Relaxed structures from a DFT study of BuSH adsorbed on W(110), with half a layer of O in threefold hollows (2×1)

They can include metastable forms and reference structures, such as a clean host or a free molecule. Learned potentials proposed many of the starting structures, and made any amorphous part.

A slab (C4H10O8SW64), relaxed in r2SCAN+rVV10 with the first 32 atoms held:
87
Lattice="10.9511 0 0 -3.6504 10.3248 0 0 0 29" pbc="T T F"
W 0.913 1.291 5
W 3.65 1.291 5
W 6.388 1.291 5
W 9.126 1.291 5
W 0 3.872 5
W 2.738 3.872 5
W 5.476 3.872 5
W 8.213 3.872 5
W -0.913 6.453 5
W 1.825 6.453 5
W 4.563 6.453 5
W 7.301 6.453 5
W -1.825 9.034 5
W 0.913 9.034 5
W 3.65 9.034 5
W 6.388 9.034 5
W 0 0 7.235
W 2.738 0 7.235
W 5.476 0 7.235
W 8.213 0 7.235
W -0.913 2.581 7.235
W 1.825 2.581 7.235
W 4.563 2.581 7.235
W 7.301 2.581 7.235
W -1.825 5.162 7.235
W 0.913 5.162 7.235
W 3.65 5.162 7.235
W 6.388 5.162 7.235
W -2.738 7.744 7.235
W 0 7.744 7.235
W 2.738 7.744 7.235
W 5.476 7.744 7.235
W 8.195 3.877 9.449
W 0.905 1.3 9.495
W 3.633 1.304 9.462
W 6.374 1.3 9.5
W 9.102 1.295 9.453
W -0.015 3.876 9.49
W 2.714 3.891 9.48
W 5.456 3.89 9.508
W -0.912 6.455 9.499
W 1.814 6.455 9.485
W 4.565 6.47 9.495
W 7.287 6.465 9.455
W -1.834 9.044 9.496
W 0.894 9.045 9.456
W 3.641 9.046 9.495
W 6.374 9.055 9.454
W 9.929 2.66 11.638
W 2.646 7.858 11.643
W 5.378 0.084 11.672
W 10.851 0.08 11.663
W 1.819 2.545 11.708
W 7.314 2.55 11.709
W 4.467 2.665 11.673
W 6.421 5.138 11.703
W 3.576 5.229 11.742
W 9.034 5.248 11.656
W 0.013 7.727 11.719
W 5.494 7.715 11.701
W 8.125 7.83 11.652
W -0.896 10.302 11.712
W 4.574 10.297 11.716
W 0.926 5.158 11.795
O 1.339 0.899 12.86
O 6.808 0.902 12.869
O 0.372 3.404 12.877
O 5.92 3.481 12.864
O -0.548 6.093 12.88
O 5.117 6.099 12.891
O 4.095 8.64 12.865
O -1.4 8.659 12.859
S 2.35 5.315 13.852
H 3.679 2.681 14.52
H 2.298 6.472 14.551
H 1.354 3.473 14.96
H 4.961 4.751 15.032
H 6.127 2.529 15.249
C 2.218 4.08 15.232
C 3.472 3.257 15.433
C 4.705 4.052 15.834
C 5.895 3.145 16.12
H 1.974 4.69 16.104
H 3.236 2.509 16.201
H 6.786 3.727 16.361
H 4.473 4.657 16.719
H 5.689 2.479 16.962

A slab (C4H10O8SW64), relaxed in r2SCAN+rVV10 with the first 32 atoms held:
87
Lattice="10.9511 0 0 -3.6504 10.3248 0 0 0 29" pbc="T T F"
W 0.913 1.291 5
W 3.65 1.291 5
W 6.388 1.291 5
W 9.126 1.291 5
W 0 3.872 5
W 2.738 3.872 5
W 5.476 3.872 5
W 8.213 3.872 5
W -0.913 6.453 5
W 1.825 6.453 5
W 4.563 6.453 5
W 7.301 6.453 5
W -1.825 9.034 5
W 0.913 9.034 5
W 3.65 9.034 5
W 6.388 9.034 5
W 0 0 7.235
W 2.738 0 7.235
W 5.476 0 7.235
W 8.213 0 7.235
W -0.913 2.581 7.235
W 1.825 2.581 7.235
W 4.563 2.581 7.235
W 7.301 2.581 7.235
W -1.825 5.162 7.235
W 0.913 5.162 7.235
W 3.65 5.162 7.235
W 6.388 5.162 7.235
W -2.738 7.744 7.235
W 0 7.744 7.235
W 2.738 7.744 7.235
W 5.476 7.744 7.235
W 0.899 1.302 9.502
W 3.63 1.305 9.462
W 6.378 1.3 9.495
W 9.107 1.301 9.458
W -0.022 3.893 9.511
W 2.718 3.881 9.459
W 5.467 3.879 9.497
W 8.202 3.886 9.472
W -0.915 6.468 9.5
W 1.808 6.466 9.457
W 4.557 6.462 9.493
W 7.298 6.458 9.469
W -1.833 9.048 9.496
W 3.641 9.043 9.497
W 6.37 9.046 9.454
W 0.898 9.056 9.453
W 8.118 7.832 11.644
W 5.374 0.084 11.66
W 10.849 0.084 11.664
W 7.303 2.545 11.706
W 1.832 2.554 11.72
W 4.453 2.658 11.666
W 9.934 2.655 11.666
W 0.924 5.136 11.71
W 6.371 5.133 11.692
W 3.535 5.246 11.658
W 0.017 7.718 11.696
W 5.487 7.718 11.701
W 2.645 7.828 11.656
W -0.902 10.301 11.716
W 4.577 10.297 11.711
W 8.993 5.216 11.785
O 1.327 0.898 12.868
O 6.81 0.896 12.857
O 0.419 3.48 12.869
O 5.899 3.475 12.867
O -0.364 6.125 12.9
O 4.995 6.063 12.859
O -1.388 8.645 12.86
O 4.079 8.645 12.858
H 7.165 7.547 14.065
S 8.52 4.923 14.31
H 7.219 4.623 14.511
H 6.2 9.839 14.56
H -1.445 6.964 14.889
C 7.397 7.396 15.134
C 8.599 6.489 15.266
H -2.435 9.215 15.286
H 6.505 6.923 15.56
C 6.44 9.683 15.618
C 7.643 8.762 15.765
H 10.284 0.338 16.057
H 5.55 9.262 16.09
H -2.18 6.19 16.302
H 7.893 8.636 16.825

A slab (C4H10O8SW64), relaxed in r2SCAN+rVV10 with the first 32 atoms held:
87
Lattice="10.9511 0 0 -3.6504 10.3248 0 0 0 29" pbc="T T F"
W 0.913 1.291 5
W 3.65 1.291 5
W 6.388 1.291 5
W 9.126 1.291 5
W 0 3.872 5
W 2.738 3.872 5
W 5.476 3.872 5
W 8.213 3.872 5
W -0.913 6.453 5
W 1.825 6.453 5
W 4.563 6.453 5
W 7.301 6.453 5
W -1.825 9.034 5
W 0.913 9.034 5
W 3.65 9.034 5
W 6.388 9.034 5
W 0 0 7.235
W 2.738 0 7.235
W 5.476 0 7.235
W 8.213 0 7.235
W -0.913 2.581 7.235
W 1.825 2.581 7.235
W 4.563 2.581 7.235
W 7.301 2.581 7.235
W -1.825 5.162 7.235
W 0.913 5.162 7.235
W 3.65 5.162 7.235
W 6.388 5.162 7.235
W -2.738 7.744 7.235
W 0 7.744 7.235
W 2.738 7.744 7.235
W 5.476 7.744 7.235
W 0.904 1.303 9.499
W 3.634 1.312 9.455
W 6.379 1.3 9.497
W 9.108 1.301 9.457
W -0.013 3.882 9.502
W 2.718 3.885 9.462
W 5.464 3.88 9.494
W 8.196 3.882 9.459
W -0.934 6.474 9.509
W 1.805 6.462 9.457
W 4.552 6.459 9.492
W 7.289 6.468 9.47
W -1.828 9.048 9.502
W 0.896 9.048 9.456
W 3.643 9.043 9.493
W 6.386 9.04 9.47
W 5.384 0.085 11.656
W 10.858 0.092 11.651
W 1.838 2.558 11.72
W 7.317 2.552 11.709
W 4.462 2.665 11.661
W 9.938 2.662 11.668
W 0.922 5.135 11.715
W 6.388 5.129 11.698
W 3.54 5.243 11.664
W 9.018 5.243 11.665
W 0.013 7.72 11.705
W 5.45 7.71 11.681
W 2.625 7.828 11.657
W -0.898 10.297 11.701
W 4.58 10.298 11.712
W 8.078 7.785 11.794
O 1.342 0.905 12.857
O 6.813 0.903 12.857
O 0.414 3.484 12.868
O 5.903 3.478 12.856
O -0.475 6.064 12.87
O 4.998 6.057 12.866
O 4.079 8.64 12.858
O -1.271 8.701 12.903
H 8.112 5.069 14.153
S 7.463 7.903 14.291
H 6.331 7.191 14.485
H 8.868 2.713 14.643
H -1.378 7.056 14.893
H -0.646 4.694 15.221
C 8.267 5.352 15.208
C -2.368 6.83 15.29
C 9.055 3.002 15.683
H 7.317 5.139 15.711
C -1.566 4.485 15.777
H 9.878 2.387 16.049
H 8.157 2.754 16.255
H -2.433 7.208 16.311
H -1.378 4.763 16.82

A slab (C4H10O8SW64), relaxed in r2SCAN+rVV10 with the first 32 atoms held:
87
Lattice="10.9511 0 0 -3.6504 10.3248 0 0 0 29" pbc="T T F"
W 0.913 1.291 5
W 3.65 1.291 5
W 6.388 1.291 5
W 9.126 1.291 5
W 0 3.872 5
W 2.738 3.872 5
W 5.476 3.872 5
W 8.213 3.872 5
W -0.913 6.453 5
W 1.825 6.453 5
W 4.563 6.453 5
W 7.301 6.453 5
W -1.825 9.034 5
W 0.913 9.034 5
W 3.65 9.034 5
W 6.388 9.034 5
W 0 0 7.235
W 2.738 0 7.235
W 5.476 0 7.235
W 8.213 0 7.235
W -0.913 2.581 7.235
W 1.825 2.581 7.235
W 4.563 2.581 7.235
W 7.301 2.581 7.235
W -1.825 5.162 7.235
W 0.913 5.162 7.235
W 3.65 5.162 7.235
W 6.388 5.162 7.235
W -2.738 7.744 7.235
W 0 7.744 7.235
W 2.738 7.744 7.235
W 5.476 7.744 7.235
W 6.373 9.058 9.45
W 0.902 1.3 9.495
W 3.631 1.3 9.459
W 6.373 1.301 9.504
W 9.104 1.305 9.46
W -0.011 3.879 9.494
W 2.725 3.887 9.474
W 5.455 3.891 9.508
W 8.193 3.88 9.458
W -0.92 6.461 9.492
W 1.823 6.457 9.472
W 4.561 6.468 9.496
W 7.284 6.465 9.454
W -1.835 9.043 9.496
W 0.896 9.045 9.457
W 3.641 9.047 9.498
W 5.373 0.08 11.667
W 10.85 0.085 11.658
W 1.827 2.544 11.708
W 7.306 2.553 11.722
W 4.458 2.655 11.664
W 9.927 2.661 11.662
W 0.891 5.13 11.698
W 6.397 5.135 11.704
W 9.01 5.246 11.657
W 0.011 7.719 11.704
W 5.493 7.721 11.687
W 2.64 7.824 11.656
W 8.121 7.83 11.652
W -0.898 10.296 11.713
W 4.572 10.3 11.717
W 3.511 5.203 11.796
O 1.33 0.891 12.856
O 6.8 0.896 12.869
O 0.424 3.476 12.855
O 5.899 3.477 12.879
O -0.489 6.064 12.856
O 5.123 6.144 12.884
O -1.403 8.645 12.857
O 4.085 8.646 12.857
H 1.747 7.311 14.095
S 3.069 4.716 14.273
H 4.304 4.259 14.581
H 0.735 9.562 14.632
H 4.106 6.799 14.872
C 1.984 7.127 15.158
C 3.23 6.273 15.252
H 3.041 8.976 15.399
H 1.115 6.597 15.561
C 0.942 9.365 15.689
C 2.17 8.478 15.839
H 0.051 8.893 16.111
H 4.736 0.003 16.181
H 3.414 5.95 16.279
H 2.397 8.323 16.899

A slab (C4H10O8SW64), relaxed in r2SCAN+rVV10 with the first 32 atoms held:
87
Lattice="10.9511 0 0 -3.6504 10.3248 0 0 0 29" pbc="T T F"
W 0.913 1.291 5
W 3.65 1.291 5
W 6.388 1.291 5
W 9.126 1.291 5
W 0 3.872 5
W 2.738 3.872 5
W 5.476 3.872 5
W 8.213 3.872 5
W -0.913 6.453 5
W 1.825 6.453 5
W 4.563 6.453 5
W 7.301 6.453 5
W -1.825 9.034 5
W 0.913 9.034 5
W 3.65 9.034 5
W 6.388 9.034 5
W 0 0 7.235
W 2.738 0 7.235
W 5.476 0 7.235
W 8.213 0 7.235
W -0.913 2.581 7.235
W 1.825 2.581 7.235
W 4.563 2.581 7.235
W 7.301 2.581 7.235
W -1.825 5.162 7.235
W 0.913 5.162 7.235
W 3.65 5.162 7.235
W 6.388 5.162 7.235
W -2.738 7.744 7.235
W 0 7.744 7.235
W 2.738 7.744 7.235
W 5.476 7.744 7.235
W 9.109 1.3 9.441
W 8.198 3.882 9.447
W 6.369 9.05 9.449
W 0.897 1.29 9.484
W 3.628 1.3 9.476
W 6.371 1.304 9.503
W 0.002 3.875 9.491
W 2.732 3.879 9.491
W 5.456 3.892 9.517
W -0.925 6.466 9.487
W 1.818 6.463 9.47
W 4.558 6.468 9.504
W 7.283 6.469 9.452
W -1.836 9.043 9.496
W 0.897 9.048 9.461
W 3.644 9.047 9.497
W 10.851 0.098 11.644
W 9.94 2.662 11.641
W 9.008 5.256 11.642
W 5.381 0.085 11.678
W 4.498 2.636 11.728
W 7.331 2.553 11.695
W 0.854 5.138 11.682
W 6.402 5.14 11.7
W 0.001 7.731 11.708
W 5.49 7.721 11.7
W 2.628 7.829 11.68
W 8.115 7.83 11.659
W -0.903 10.304 11.722
W 4.573 10.293 11.705
W 1.818 2.561 11.762
W 3.525 5.256 11.772
O 1.317 0.853 12.881
O 6.812 0.901 12.864
O 0.344 3.497 12.858
O 6.025 3.489 12.886
O -0.501 6.082 12.853
O 5.117 6.119 12.897
H 2.532 6.311 12.909
O -1.419 8.648 12.855
O 4.098 8.669 12.863
S 3.242 3.519 13.582
H 4.89 2.387 14.923
H 5.33 4.854 15.099
C 4.106 3.1 15.176
H 3.342 2.616 15.788
C 4.66 4.362 15.808
H 3.845 5.064 16.013
H 6.214 3.328 16.874
H 6.698 5.787 17.04
C 5.415 4.043 17.096
C 6.005 5.297 17.727
H 4.742 3.548 17.805
H 5.221 6.017 17.974
H 6.548 5.063 18.643

A slab (C4H10O8SW64), relaxed in r2SCAN+rVV10 with the first 32 atoms held:
87
Lattice="10.9511 0 0 -3.6504 10.3248 0 0 0 29" pbc="T T F"
W 0.913 1.291 5
W 3.65 1.291 5
W 6.388 1.291 5
W 9.126 1.291 5
W 0 3.872 5
W 2.738 3.872 5
W 5.476 3.872 5
W 8.213 3.872 5
W -0.913 6.453 5
W 1.825 6.453 5
W 4.563 6.453 5
W 7.301 6.453 5
W -1.825 9.034 5
W 0.913 9.034 5
W 3.65 9.034 5
W 6.388 9.034 5
W 0 0 7.235
W 2.738 0 7.235
W 5.476 0 7.235
W 8.213 0 7.235
W -0.913 2.581 7.235
W 1.825 2.581 7.235
W 4.563 2.581 7.235
W 7.301 2.581 7.235
W -1.825 5.162 7.235
W 0.913 5.162 7.235
W 3.65 5.162 7.235
W 6.388 5.162 7.235
W -2.738 7.744 7.235
W 0 7.744 7.235
W 2.738 7.744 7.235
W 5.476 7.744 7.235
W 9.109 1.299 9.441
W 8.197 3.882 9.447
W 6.37 9.051 9.449
W 0.898 1.29 9.484
W 3.629 1.3 9.479
W 6.37 1.304 9.505
W 0.001 3.875 9.489
W 2.734 3.878 9.49
W 5.455 3.894 9.522
W -0.925 6.467 9.488
W 1.818 6.465 9.468
W 4.562 6.473 9.495
W 7.283 6.47 9.452
W -1.836 9.044 9.498
W 0.896 9.049 9.462
W 3.644 9.048 9.497
W 10.852 0.096 11.645
W 9.937 2.663 11.639
W 9.005 5.256 11.642
W 5.384 0.083 11.682
W 7.337 2.549 11.697
W 4.517 2.621 11.743
W 0.844 5.148 11.673
W 6.4 5.136 11.704
W -0.001 7.735 11.711
W 5.484 7.709 11.697
W 2.626 7.826 11.677
W 8.113 7.831 11.66
W -0.905 10.31 11.724
W 4.576 10.287 11.706
W 1.812 2.568 11.759
W 3.513 5.253 11.765
O 1.318 0.863 12.881
O 6.823 0.894 12.865
O 0.343 3.503 12.854
O 6.04 3.488 12.895
O -0.506 6.085 12.856
O 5.118 6.108 12.906
H 2.543 6.311 12.91
O -1.421 8.65 12.857
O 4.095 8.662 12.863
S 3.261 3.563 13.528
H 1.443 5.015 14.871
H 3.853 5.92 15.104
H 4.931 3.676 15.215
C 3.849 3.79 15.271
H 1.891 7.443 15.28
H 3.407 2.966 15.834
C 3.407 5.16 15.753
C 1.894 5.346 15.815
C 1.503 6.794 16.07
H 0.419 6.912 16.095
H 1.475 4.693 16.588
H 3.842 5.309 16.749
H 1.907 7.154 17.02

A slab (C4H10O8SW64), relaxed in r2SCAN+rVV10 with the first 32 atoms held:
87
Lattice="10.9511 0 0 -3.6504 10.3248 0 0 0 29" pbc="T T F"
W 0.913 1.291 5
W 3.65 1.291 5
W 6.388 1.291 5
W 9.126 1.291 5
W 0 3.872 5
W 2.738 3.872 5
W 5.476 3.872 5
W 8.213 3.872 5
W -0.913 6.453 5
W 1.825 6.453 5
W 4.563 6.453 5
W 7.301 6.453 5
W -1.825 9.034 5
W 0.913 9.034 5
W 3.65 9.034 5
W 6.388 9.034 5
W 0 0 7.235
W 2.738 0 7.235
W 5.476 0 7.235
W 8.213 0 7.235
W -0.913 2.581 7.235
W 1.825 2.581 7.235
W 4.563 2.581 7.235
W 7.301 2.581 7.235
W -1.825 5.162 7.235
W 0.913 5.162 7.235
W 3.65 5.162 7.235
W 6.388 5.162 7.235
W -2.738 7.744 7.235
W 0 7.744 7.235
W 2.738 7.744 7.235
W 5.476 7.744 7.235
W 9.109 1.299 9.441
W 8.199 3.882 9.448
W 0.896 1.289 9.482
W 3.627 1.3 9.476
W 6.371 1.304 9.504
W 0.002 3.875 9.491
W 2.732 3.879 9.49
W 5.458 3.892 9.516
W -0.925 6.466 9.487
W 1.818 6.463 9.47
W 4.558 6.467 9.504
W 7.283 6.47 9.452
W -1.836 9.043 9.496
W 0.897 9.048 9.461
W 3.644 9.047 9.498
W 6.369 9.049 9.45
W 10.853 0.101 11.644
W 9.943 2.663 11.641
W 9.01 5.258 11.642
W 5.382 0.085 11.68
W 4.499 2.634 11.728
W 7.331 2.554 11.696
W 0.855 5.141 11.684
W 6.402 5.139 11.701
W 0.001 7.733 11.707
W 5.491 7.721 11.7
W 2.628 7.831 11.678
W 8.116 7.83 11.66
W -0.904 10.306 11.722
W 4.574 10.293 11.706
W 1.818 2.564 11.764
W 3.527 5.255 11.766
O 1.32 0.854 12.885
O 6.815 0.901 12.864
O 0.341 3.5 12.86
O 6.025 3.491 12.887
O -0.5 6.085 12.853
O 5.108 6.116 12.892
H 2.507 6.293 12.897
O -1.418 8.65 12.856
O 4.098 8.666 12.863
S 3.234 3.495 13.578
H 5.023 2.756 14.991
C 3.961 2.908 15.189
H 4.132 5.695 15.162
H 3.469 1.948 15.356
H 5.519 5.027 15.982
C 4.449 5.231 16.1
C 3.709 3.913 16.295
H 2.634 4.091 16.397
H 4.75 7.138 17.087
H 4.035 3.443 17.231
C 4.221 6.198 17.252
H 3.159 6.43 17.363
H 4.57 5.778 18.198

A slab (C4H10O8SW64), relaxed in rev-vdW-DF2 with the first 32 atoms held:
87
Lattice="10.9873 0 0 -3.6624 10.3589 0 0 0 29.0957" pbc="T T F"
W 0.916 1.295 5.017
W 3.662 1.295 5.017
W 6.409 1.295 5.017
W 9.156 1.295 5.017
W 0 3.885 5.017
W 2.747 3.885 5.017
W 5.494 3.885 5.017
W 8.24 3.885 5.017
W -0.916 6.474 5.017
W 1.831 6.474 5.017
W 4.578 6.474 5.017
W 7.325 6.474 5.017
W -1.831 9.064 5.017
W 0.916 9.064 5.017
W 3.662 9.064 5.017
W 6.409 9.064 5.017
W 0 0 7.259
W 2.747 0 7.259
W 5.494 0 7.259
W 8.24 0 7.259
W -0.916 2.59 7.259
W 1.831 2.59 7.259
W 4.578 2.59 7.259
W 7.325 2.59 7.259
W -1.831 5.179 7.259
W 0.916 5.179 7.259
W 3.662 5.179 7.259
W 6.409 5.179 7.259
W -2.747 7.77 7.259
W 0 7.77 7.259
W 2.747 7.77 7.259
W 5.494 7.77 7.259
W 0.907 1.304 9.524
W 3.644 1.31 9.491
W 6.393 1.304 9.529
W 9.132 1.301 9.481
W -0.016 3.89 9.521
W 2.722 3.905 9.508
W 5.472 3.903 9.537
W 8.221 3.892 9.477
W -0.916 6.475 9.529
W 1.819 6.477 9.514
W 4.579 6.491 9.524
W 7.31 6.488 9.483
W -1.841 9.074 9.526
W 0.896 9.076 9.485
W 3.652 9.076 9.523
W 6.394 9.087 9.482
W 5.39 0.092 11.71
W 10.882 0.087 11.699
W 1.819 2.559 11.741
W 7.331 2.563 11.74
W 4.477 2.679 11.71
W 9.957 2.674 11.676
W 6.437 5.158 11.735
W 9.057 5.272 11.693
W 5.506 7.744 11.732
W 2.652 7.89 11.679
W 8.146 7.864 11.688
W -0.905 10.34 11.745
W 4.583 10.335 11.746
W 0.92 5.179 11.828
W 3.586 5.253 11.775
W 0.008 7.757 11.752
O 1.344 0.906 12.905
O 6.833 0.909 12.913
O 0.37 3.422 12.921
O 5.941 3.496 12.909
O -0.552 6.116 12.926
O 5.134 6.123 12.935
O -1.402 8.691 12.904
O 4.11 8.673 12.91
S 2.352 5.343 13.893
H 3.789 2.78 14.628
H 2.309 6.517 14.589
H 1.402 3.457 15.003
H 4.947 4.936 15.162
C 2.235 4.112 15.296
H 6.248 2.785 15.405
C 3.527 3.354 15.538
C 4.71 4.218 15.966
H 1.932 4.726 16.157
H 3.308 2.595 16.312
C 5.949 3.381 16.28
H 6.8 4.019 16.558
H 4.423 4.816 16.85
H 5.76 2.689 17.116

A slab (C4H10O8SW64), relaxed in vdW-DF2 with the first 32 atoms held:
87
Lattice="11.2424 0 0 -3.7475 10.5994 0 0 0 29.7714" pbc="T T F"
W 0.937 1.325 5.133
W 3.747 1.325 5.133
W 6.558 1.325 5.133
W 9.369 1.325 5.133
W 0 3.975 5.133
W 2.811 3.975 5.133
W 5.622 3.975 5.133
W 8.431 3.975 5.133
W -0.937 6.625 5.133
W 1.873 6.625 5.133
W 4.684 6.625 5.133
W 7.495 6.625 5.133
W -1.874 9.274 5.133
W 0.937 9.274 5.133
W 3.747 9.274 5.133
W 6.558 9.274 5.133
W 0 0 7.428
W 2.811 0 7.428
W 5.622 0 7.428
W 8.431 0 7.428
W -0.937 2.65 7.428
W 1.873 2.65 7.428
W 4.684 2.65 7.428
W 7.495 2.65 7.428
W -1.874 5.299 7.428
W 0.937 5.299 7.428
W 3.747 5.299 7.428
W 6.558 5.299 7.428
W -2.811 7.95 7.428
W 0 7.95 7.428
W 2.811 7.95 7.428
W 5.622 7.95 7.428
W 0.928 1.335 9.748
W 3.728 1.335 9.708
W 9.347 1.341 9.712
W -0.009 3.983 9.748
W 2.799 3.993 9.722
W 8.41 3.986 9.708
W -0.944 6.634 9.746
W 1.871 6.632 9.721
W 7.477 6.64 9.706
W 0.918 9.286 9.707
W 6.542 9.299 9.702
W 6.546 1.335 9.754
W 5.601 3.996 9.763
W 4.68 6.636 9.762
W -1.881 9.284 9.751
W 3.741 9.287 9.752
W 5.505 0.088 11.976
W 11.125 0.093 11.971
W 1.884 2.609 12.006
W 7.514 2.618 12.026
W 4.558 2.734 11.97
W 10.176 2.734 11.975
W 0.923 5.255 11.995
W 6.583 5.269 12.014
W 9.235 5.392 11.968
W 0.032 7.915 12.021
W 5.655 7.924 12.006
W 2.702 8.046 11.96
W 8.327 8.046 11.964
W -0.906 10.564 12.022
W 4.709 10.572 12.027
W 3.587 5.339 12.114
O 1.381 0.915 13.183
O 6.987 0.916 13.19
O 0.44 3.558 13.188
O 6.066 3.57 13.193
O -0.492 6.212 13.179
O 5.25 6.29 13.209
O -1.431 8.868 13.18
O 4.195 8.868 13.178
H 3.773 2.382 14.776
S 2.986 5.418 14.843
H 4.254 5.592 15.275
H 1.624 3.536 15.372
H 6.12 1.452 15.555
C 3.615 2.736 15.802
C 2.569 3.858 15.809
H 5.473 3.856 15.854
H 3.162 1.892 16.34
C 4.97 3.084 16.446
C 5.901 1.859 16.545
H 2.378 4.215 16.823
H 6.851 2.129 17.011
H 5.445 1.067 17.146
H 4.798 3.502 17.445

A slab (C4H10O8SW64), relaxed in rev-vdW-DF2 with the first 32 atoms held:
87
Lattice="10.9873 0 0 -3.6624 10.3589 0 0 0 29.0957" pbc="T T F"
W 0.916 1.295 5.017
W 3.662 1.295 5.017
W 6.409 1.295 5.017
W 9.156 1.295 5.017
W 0 3.885 5.017
W 2.747 3.885 5.017
W 5.494 3.885 5.017
W 8.24 3.885 5.017
W -0.916 6.474 5.017
W 1.831 6.474 5.017
W 4.578 6.474 5.017
W 7.325 6.474 5.017
W -1.831 9.064 5.017
W 0.916 9.064 5.017
W 3.662 9.064 5.017
W 6.409 9.064 5.017
W 0 0 7.259
W 2.747 0 7.259
W 5.494 0 7.259
W 8.24 0 7.259
W -0.916 2.59 7.259
W 1.831 2.59 7.259
W 4.578 2.59 7.259
W 7.325 2.59 7.259
W -1.831 5.179 7.259
W 0.916 5.179 7.259
W 3.662 5.179 7.259
W 6.409 5.179 7.259
W -2.747 7.77 7.259
W 0 7.77 7.259
W 2.747 7.77 7.259
W 5.494 7.77 7.259
W 0.901 1.294 9.513
W 3.639 1.304 9.506
W 6.388 1.309 9.535
W 9.139 1.306 9.47
W 0.001 3.887 9.517
W 2.743 3.892 9.518
W 8.222 3.896 9.476
W -0.928 6.488 9.517
W 1.824 6.488 9.496
W 4.576 6.494 9.523
W 7.306 6.493 9.482
W -1.843 9.073 9.528
W 0.899 9.081 9.491
W 3.655 9.079 9.526
W 6.39 9.083 9.477
W 5.47 3.908 9.55
W 5.396 0.091 11.722
W 10.883 0.102 11.683
W 7.355 2.562 11.729
W 9.965 2.68 11.677
W 0.84 5.167 11.705
W 6.412 5.156 11.735
W 9.028 5.28 11.682
W 5.494 7.739 11.729
W -0.007 7.764 11.743
W 2.628 7.858 11.714
W 8.133 7.865 11.697
W 4.586 10.325 11.737
W 1.811 2.581 11.793
W 4.529 2.631 11.772
W 3.521 5.277 11.807
W -0.914 10.348 11.757
O 1.321 0.872 12.925
O 6.851 0.901 12.91
O 0.345 3.519 12.901
O 6.058 3.502 12.938
O -0.508 6.108 12.9
O 5.134 6.135 12.95
O -1.424 8.683 12.902
O 4.112 8.696 12.907
H 2.555 6.341 12.96
S 3.269 3.574 13.57
H 1.509 5.052 14.984
H 4.979 3.595 15.247
H 3.959 5.884 15.202
C 3.893 3.743 15.323
H 2.032 7.467 15.464
C 3.497 5.116 15.844
H 3.429 2.911 15.873
C 1.987 5.344 15.936
C 1.635 6.797 16.244
H 0.546 6.943 16.287
H 1.558 4.673 16.702
H 3.955 5.231 16.844
H 2.061 7.119 17.207

A slab (C4H10O8SW64), relaxed in vdW-DF2 with the first 32 atoms held:
87
Lattice="11.2424 0 0 -3.7475 10.5994 0 0 0 29.7714" pbc="T T F"
W 0.937 1.325 5.133
W 3.747 1.325 5.133
W 6.558 1.325 5.133
W 9.369 1.325 5.133
W 0 3.975 5.133
W 2.811 3.975 5.133
W 5.622 3.975 5.133
W 8.431 3.975 5.133
W -0.937 6.625 5.133
W 1.873 6.625 5.133
W 4.684 6.625 5.133
W 7.495 6.625 5.133
W -1.874 9.274 5.133
W 0.937 9.274 5.133
W 3.747 9.274 5.133
W 6.558 9.274 5.133
W 0 0 7.428
W 2.811 0 7.428
W 5.622 0 7.428
W 8.431 0 7.428
W -0.937 2.65 7.428
W 1.873 2.65 7.428
W 4.684 2.65 7.428
W 7.495 2.65 7.428
W -1.874 5.299 7.428
W 0.937 5.299 7.428
W 3.747 5.299 7.428
W 6.558 5.299 7.428
W -2.811 7.95 7.428
W 0 7.95 7.428
W 2.811 7.95 7.428
W 5.622 7.95 7.428
W 0.927 1.327 9.742
W 3.727 1.333 9.727
W 9.351 1.339 9.689
W 0.004 3.978 9.74
W 2.81 3.981 9.742
W 8.413 3.985 9.695
W -0.946 6.638 9.739
W 1.87 6.637 9.721
W 7.477 6.644 9.699
W -1.882 9.283 9.75
W 0.923 9.29 9.714
W 6.54 9.295 9.696
W 6.536 1.342 9.761
W 5.596 3.998 9.78
W 4.681 6.644 9.76
W 3.743 9.292 9.752
W 10.181 2.731 11.947
W 9.228 5.396 11.949
W 5.51 0.09 11.994
W 11.123 0.097 11.954
W 7.537 2.614 12.003
W 0.879 5.258 11.973
W 6.587 5.271 12.006
W 0.018 7.925 12.019
W 5.649 7.923 12.005
W 2.681 8.022 12.002
W 8.318 8.046 11.963
W -0.911 10.57 12.032
W 4.705 10.56 12.012
W 1.872 2.618 12.055
W 4.601 2.701 12.06
W 3.593 5.402 12.103
O 1.351 0.876 13.192
O 6.998 0.914 13.188
O 0.358 3.572 13.167
O 6.202 3.579 13.211
O -0.511 6.225 13.169
O 5.288 6.282 13.223
O -1.45 8.865 13.177
O 4.226 8.905 13.188
H 2.782 6.585 13.299
S 3.367 3.661 13.995
H 5.215 3.053 15.477
H 5.162 5.556 15.509
C 4.294 3.594 15.679
H 2.583 5.782 15.69
H 4.048 7.783 16.012
C 4.543 5.006 16.219
H 3.629 3.003 16.311
C 3.269 5.816 16.543
C 3.584 7.288 16.87
H 5.139 4.888 17.135
H 2.675 7.837 17.122
H 2.742 5.346 17.382
H 4.271 7.367 17.718
